Relaxed structures: F-43m TbNiSb(110) on Pm-3m SrTiO3(110)

3 cells of TbNiSb(110) on 4 of SrTiO3(110), with [1-1-2] along [001]; the film is strained by +0.9% and +0.9% in the plane and −0.5% along its normal. The learned potential PET-MAD placed the film on the substrate, for up to three pairs of terminations. DFT then relaxed up to 6 Å on each side of the interface, with the rest of the substrate held and the rest of the film rigid, and the same atoms of each slab alone.

The interface (30 Ni, 84 O, 30 Sb, 28 Sr, 30 Tb and 28 Ti atoms), relaxed in r2SCAN+rVV10:
230
Lattice="7.804 0 0 0 11.0365 0 0 0 53.76" pbc="T T F"
O 1.954 4.438 6.607
O 5.856 4.438 6.607
O 1.954 9.956 6.607
O 5.856 9.956 6.607
O 0.002 2.602 7.513
O 3.904 2.602 7.513
O 0.002 8.12 7.513
O 3.904 8.12 7.513
Ti 1.952 3.034 7.636
Ti 5.854 3.034 7.636
Ti 1.952 8.552 7.636
Ti 5.854 8.552 7.636
Sr 0.002 0.075 7.689
Sr 3.904 0.075 7.689
Sr 0.002 5.593 7.689
Sr 3.904 5.593 7.689
O 1.952 1.203 8.926
O 5.854 1.203 8.926
O 1.952 6.721 8.926
O 5.854 6.721 8.926
O 1.951 3.964 9.186
O 5.853 3.964 9.186
O 1.951 9.482 9.186
O 5.853 9.482 9.186
Ti 1.953 0.065 10.413
Ti 5.855 0.065 10.413
O 0 5.502 10.421
O 3.902 5.502 10.421
Ti 1.953 5.583 10.413
Ti 5.855 5.583 10.413
O 0 11.02 10.421
O 3.902 11.02 10.421
Sr 0.001 2.793 10.459
Sr 3.903 2.793 10.459
Sr 0.001 8.312 10.459
Sr 3.903 8.312 10.459
O 1.951 1.38 11.806
O 5.853 1.38 11.806
O 1.951 4.139 11.806
O 5.853 4.139 11.806
O 1.951 6.898 11.806
O 5.853 6.898 11.806
O 1.951 9.657 11.806
O 5.853 9.657 11.806
Sr 0 0 13.185
Sr 3.902 0 13.185
O 0 2.759 13.185
Ti 1.951 2.759 13.185
O 3.902 2.759 13.185
Ti 5.853 2.759 13.185
Sr 0 5.518 13.185
Sr 3.902 5.518 13.185
O 0 8.277 13.185
Ti 1.951 8.277 13.185
O 3.902 8.277 13.185
Ti 5.853 8.277 13.185
O 1.951 1.38 14.565
O 5.853 1.38 14.565
O 1.951 4.139 14.565
O 5.853 4.139 14.565
O 1.951 6.898 14.565
O 5.853 6.898 14.565
O 1.951 9.657 14.565
O 5.853 9.657 14.565
O 0 0 15.944
Ti 1.951 0 15.944
O 3.902 0 15.944
Ti 5.853 0 15.944
Sr 0 2.759 15.944
Sr 3.902 2.759 15.944
O 0 5.518 15.944
Ti 1.951 5.518 15.944
O 3.902 5.518 15.944
Ti 5.853 5.518 15.944
Sr 0 8.277 15.944
Sr 3.902 8.277 15.944
O 1.951 1.38 17.324
O 5.853 1.38 17.324
O 1.951 4.139 17.324
O 5.853 4.139 17.324
O 1.951 6.898 17.324
O 5.853 6.898 17.324
O 1.951 9.657 17.324
O 5.853 9.657 17.324
Sr 0 0 18.704
Sr 3.902 0 18.704
O 0 2.759 18.704
Ti 1.951 2.759 18.704
O 3.902 2.759 18.704
Ti 5.853 2.759 18.704
Sr 0 5.518 18.704
Sr 3.902 5.518 18.704
O 0 8.277 18.704
Ti 1.951 8.277 18.704
O 3.902 8.277 18.704
Ti 5.853 8.277 18.704
O 5.829 9.675 20.049
O 1.931 1.41 20.147
O 5.881 1.367 20.068
O 1.926 4.168 20.081
O 2 6.899 20.124
O 1.969 9.644 20.136
O 5.882 4.115 20.177
O 5.797 6.915 20.177
Sr 7.79 2.745 21.388
Sr 3.885 2.765 21.408
Ti 1.958 5.524 21.422
Sr 0.018 8.285 21.424
Sr 3.907 8.277 21.447
Ti 5.857 11.017 21.365
Ti 1.956 0.006 21.5
O 3.91 0.087 21.464
Ti 5.853 5.535 21.541
O 0.002 5.651 21.505
O 7.799 10.957 21.468
O 3.892 5.375 21.562
O 5.791 9.6 22.742
O 5.923 1.381 22.809
O 1.695 4.049 22.788
O 2.115 6.841 22.929
O 2.099 9.679 22.948
O 1.813 1.305 22.978
O 5.75 6.826 23.025
O 6.003 4.173 23.056
O 3.819 2.804 24.023
O 0.07 8.293 24.034
Sr 3.962 0.049 24.079
Sr 0.058 5.593 24.14
Sr 7.774 10.965 24.097
Ti 5.816 2.602 24.17
Ti 1.929 2.894 24.179
Ti 2.016 8.202 24.241
Ti 5.947 8.44 24.215
Sr 3.907 5.526 24.265
O 3.983 8.376 24.556
O 7.709 2.552 24.681
O 1.852 4.208 25.436
O 5.959 9.795 25.417
O 5.534 1.362 25.532
O 2.049 6.938 25.613
Tb 7.141 1.937 26.935
Tb 4.458 9.145 26.907
Ni 1.765 8.351 26.972
Sb 1.903 11.012 26.986
Sb 6.919 7.22 27.13
Ni 4.396 1.025 27.179
Tb 1.762 5.46 27.22
Sb 4.507 3.684 27.321
Ni 6.876 4.636 27.453
Sb 5.698 0.02 29.232
Tb 0.468 9.206 29.236
Ni 0.467 0.913 29.323
Tb 3.075 1.823 29.344
Sb 3.072 7.416 29.316
Ni 5.647 8.324 29.297
Sb 0.488 3.629 29.396
Ni 3.099 4.605 29.432
Tb 5.645 5.58 29.482
Tb 6.972 1.812 31.542
Ni 1.779 8.306 31.53
Tb 4.386 9.224 31.526
Sb 1.769 11.022 31.538
Ni 4.391 0.912 31.553
Sb 4.38 3.662 31.594
Ni 7.011 4.575 31.603
Tb 1.777 5.545 31.562
Sb 7.001 7.406 31.562
Sb 5.689 0.003 33.766
Ni 0.488 0.922 33.768
Tb 3.081 1.846 33.768
Sb 0.487 3.682 33.766
Ni 3.089 4.6 33.768
Tb 5.682 5.525 33.768
Sb 3.088 7.361 33.766
Ni 5.69 8.279 33.768
Tb 0.479 9.204 33.768
Sb 1.787 0.003 35.988
Ni 4.39 0.922 35.99
Tb 6.983 1.846 35.99
Sb 4.389 3.682 35.988
Ni 6.991 4.6 35.99
Tb 1.78 5.525 35.99
Sb 6.99 7.361 35.988
Ni 1.788 8.279 35.99
Tb 4.381 9.204 35.99
Sb 5.689 0.003 38.211
Ni 0.488 0.922 38.212
Tb 3.081 1.846 38.212
Sb 0.487 3.682 38.211
Ni 3.089 4.6 38.212
Tb 5.682 5.525 38.212
Sb 3.088 7.361 38.211
Ni 5.69 8.279 38.212
Tb 0.479 9.204 38.212
Sb 1.787 0.003 40.433
Ni 4.39 0.922 40.434
Tb 6.983 1.846 40.434
Sb 4.389 3.682 40.433
Ni 6.991 4.6 40.434
Tb 1.78 5.525 40.434
Sb 6.99 7.361 40.433
Ni 1.788 8.279 40.434
Tb 4.381 9.204 40.434
Sb 5.689 0.003 42.655
Ni 0.488 0.922 42.657
Tb 3.081 1.846 42.657
Sb 0.487 3.682 42.655
Ni 3.089 4.6 42.657
Tb 5.682 5.525 42.657
Sb 3.088 7.361 42.655
Ni 5.69 8.279 42.657
Tb 0.479 9.204 42.657
Ni 4.37 0.934 44.877
Tb 6.975 1.851 44.87
Sb 4.395 3.676 44.89
Ni 6.972 4.612 44.877
Tb 1.772 5.53 44.87
Sb 6.996 7.354 44.89
Ni 1.769 8.291 44.877
Tb 4.374 9.209 44.87
Sb 1.794 11.033 44.89
Ni 0.433 0.953 46.911
Ni 3.035 4.632 46.911
Ni 5.636 8.311 46.911
Tb 3.11 1.824 47.1
Tb 5.711 5.502 47.1
Tb 0.508 9.181 47.1
Sb 0.535 3.644 47.157
Sb 3.136 7.322 47.157
Sb 5.737 11.001 47.157

The strained slab of F-43m TbNiSb(110) alone (30 Ni, 30 Sb and 30 Tb atoms), relaxed in r2SCAN+rVV10:
90
Lattice="7.804 0 0 0 11.0365 0 0 0 33.6" pbc="T T F"
Tb 6.997 1.836 6.835
Sb 4.422 3.659 6.755
Tb 1.794 5.515 6.835
Sb 7.023 7.337 6.755
Tb 4.395 9.194 6.835
Sb 1.821 11.016 6.755
Ni 4.364 0.939 7.038
Ni 6.966 4.617 7.038
Ni 1.763 8.296 7.038
Ni 0.427 0.969 9.021
Tb 3.074 1.854 9.028
Sb 0.495 3.675 9.016
Ni 3.029 4.648 9.021
Tb 5.675 5.533 9.028
Sb 3.097 7.354 9.016
Ni 5.63 8.326 9.021
Tb 0.472 9.211 9.028
Sb 5.698 11.033 9.016
Sb 1.775 0.013 11.249
Tb 6.971 1.858 11.243
Sb 4.376 3.692 11.249
Tb 1.769 5.537 11.243
Sb 6.978 7.37 11.249
Tb 4.37 9.215 11.243
Ni 4.396 0.921 11.256
Ni 6.997 4.6 11.256
Ni 1.795 8.279 11.256
Sb 5.687 0.008 13.457
Ni 0.485 0.926 13.458
Tb 3.078 1.851 13.458
Sb 0.484 3.687 13.457
Ni 3.087 4.605 13.458
Tb 5.68 5.53 13.458
Sb 3.086 7.365 13.457
Ni 5.688 8.284 13.458
Tb 0.477 9.208 13.458
Sb 1.785 0.008 15.679
Ni 4.387 0.926 15.68
Tb 6.98 1.851 15.68
Sb 4.386 3.687 15.679
Ni 6.989 4.605 15.68
Tb 1.778 5.53 15.68
Sb 6.988 7.365 15.679
Ni 1.786 8.284 15.68
Tb 4.379 9.208 15.68
Sb 5.687 0.008 17.901
Ni 0.485 0.926 17.902
Tb 3.078 1.851 17.902
Sb 0.484 3.687 17.901
Ni 3.087 4.605 17.902
Tb 5.68 5.53 17.902
Sb 3.086 7.365 17.901
Ni 5.688 8.284 17.902
Tb 0.477 9.208 17.902
Sb 1.785 0.008 20.123
Ni 4.387 0.926 20.125
Tb 6.98 1.851 20.125
Sb 4.386 3.687 20.123
Ni 6.989 4.605 20.125
Tb 1.778 5.53 20.125
Sb 6.988 7.365 20.123
Ni 1.786 8.284 20.125
Tb 4.379 9.208 20.125
Sb 5.687 0.008 22.345
Ni 0.485 0.926 22.347
Tb 3.078 1.851 22.347
Sb 0.484 3.687 22.345
Ni 3.087 4.605 22.347
Tb 5.68 5.53 22.347
Sb 3.086 7.365 22.345
Ni 5.688 8.284 22.347
Tb 0.477 9.208 22.347
Sb 1.791 0.001 24.58
Ni 4.368 0.938 24.568
Tb 6.973 1.856 24.561
Sb 4.393 3.68 24.58
Ni 6.97 4.617 24.568
Tb 1.77 5.535 24.561
Sb 6.994 7.359 24.58
Ni 1.767 8.296 24.568
Tb 4.371 9.214 24.561
Ni 0.431 0.958 26.602
Ni 3.032 4.637 26.602
Ni 5.634 8.316 26.602
Tb 3.107 1.828 26.791
Sb 0.533 3.648 26.848
Tb 5.709 5.507 26.791
Sb 3.134 7.327 26.848
Tb 0.506 9.186 26.791
Sb 5.735 11.006 26.848
